Relaxed surfaces of CoAg3 (P4/nmm)

Miller indices refer to the conventional cell with roughly a = 2.9 Å, c = 91.3 Å. A slab's termination, or an adsorbate's site, needn't be the most stable one. Unless it was free, the lattice is the bulk crystal's, which may come from another functional.

A (001) slab (72 Ag and 24 Co atoms, net moment 46.1 μB), relaxed in r2SCAN:
96
Lattice="2.8684 0 0 0 5.7367 0 0 0 103.8117" pbc="T T F"
Ag 2.143 2.179 7.168
Ag 2.143 5.048 7.168
Ag 0.709 0.745 9.214
Ag 0.709 3.613 9.214
Ag 2.143 2.179 11.304
Ag 2.143 5.047 11.304
Ag 0.709 0.744 13.396
Ag 0.709 3.612 13.396
Ag 2.143 2.177 15.485
Ag 2.143 5.045 15.485
Ag 0.709 0.742 17.574
Ag 0.709 3.61 17.574
Ag 2.143 2.175 19.662
Ag 2.143 5.043 19.662
Ag 0.709 0.739 21.749
Ag 0.709 3.607 21.749
Ag 2.143 2.171 23.838
Ag 2.143 5.04 23.838
Ag 0.709 0.735 25.929
Ag 0.709 3.603 25.929
Ag 2.143 2.167 28.016
Ag 2.143 5.036 28.016
Ag 0.709 0.731 30.106
Ag 0.709 3.599 30.106
Ag 2.143 2.163 32.193
Ag 2.143 5.031 32.193
Ag 0.709 0.726 34.282
Ag 0.709 3.594 34.282
Ag 2.143 2.157 36.369
Ag 2.143 5.026 36.369
Ag 0.709 0.72 38.458
Ag 0.709 3.589 38.458
Ag 2.143 2.152 40.545
Ag 2.143 5.02 40.546
Ag 0.709 0.715 42.622
Ag 0.709 3.583 42.623
Co 2.143 2.147 44.463
Co 2.143 5.017 44.463
Co 0.709 0.713 45.706
Co 0.709 3.581 45.705
Co 2.143 2.147 47.127
Co 2.143 5.014 47.127
Co 0.709 0.712 48.474
Co 0.709 3.58 48.474
Co 2.143 2.145 49.834
Co 2.143 5.013 49.834
Co 0.709 0.71 51.196
Co 0.709 3.578 51.196
Co 2.143 2.144 52.551
Co 2.143 5.012 52.551
Co 0.709 0.709 53.913
Co 0.709 3.577 53.913
Co 2.143 2.142 55.273
Co 2.143 5.011 55.273
Co 0.709 0.707 56.62
Co 0.709 3.576 56.62
Co 2.143 2.141 58.041
Co 2.143 5.009 58.042
Co 0.709 0.707 59.284
Co 0.709 3.574 59.284
Ag 2.143 2.139 61.125
Ag 2.143 5.007 61.124
Ag 0.709 0.702 63.202
Ag 0.709 3.571 63.201
Ag 2.143 2.133 65.289
Ag 2.143 5.002 65.289
Ag 0.709 0.697 67.378
Ag 0.709 3.565 67.378
Ag 2.143 2.128 69.465
Ag 2.143 4.996 69.465
Ag 0.709 0.691 71.554
Ag 0.709 3.56 71.554
Ag 2.143 2.123 73.641
Ag 2.143 4.991 73.641
Ag 0.709 0.687 75.731
Ag 0.709 3.555 75.731
Ag 2.143 2.119 77.818
Ag 2.143 4.987 77.818
Ag 0.709 0.683 79.909
Ag 0.709 3.551 79.909
Ag 2.143 2.115 81.998
Ag 2.143 4.983 81.998
Ag 0.709 0.679 84.085
Ag 0.709 3.548 84.085
Ag 2.143 2.112 86.173
Ag 2.143 4.98 86.173
Ag 0.709 0.677 88.262
Ag 0.709 3.545 88.262
Ag 2.143 2.11 90.351
Ag 2.143 4.978 90.351
Ag 0.709 0.675 92.443
Ag 0.709 3.544 92.443
Ag 2.143 2.109 94.533
Ag 2.143 4.977 94.533
Ag 0.709 0.674 96.579
Ag 0.709 3.543 96.579
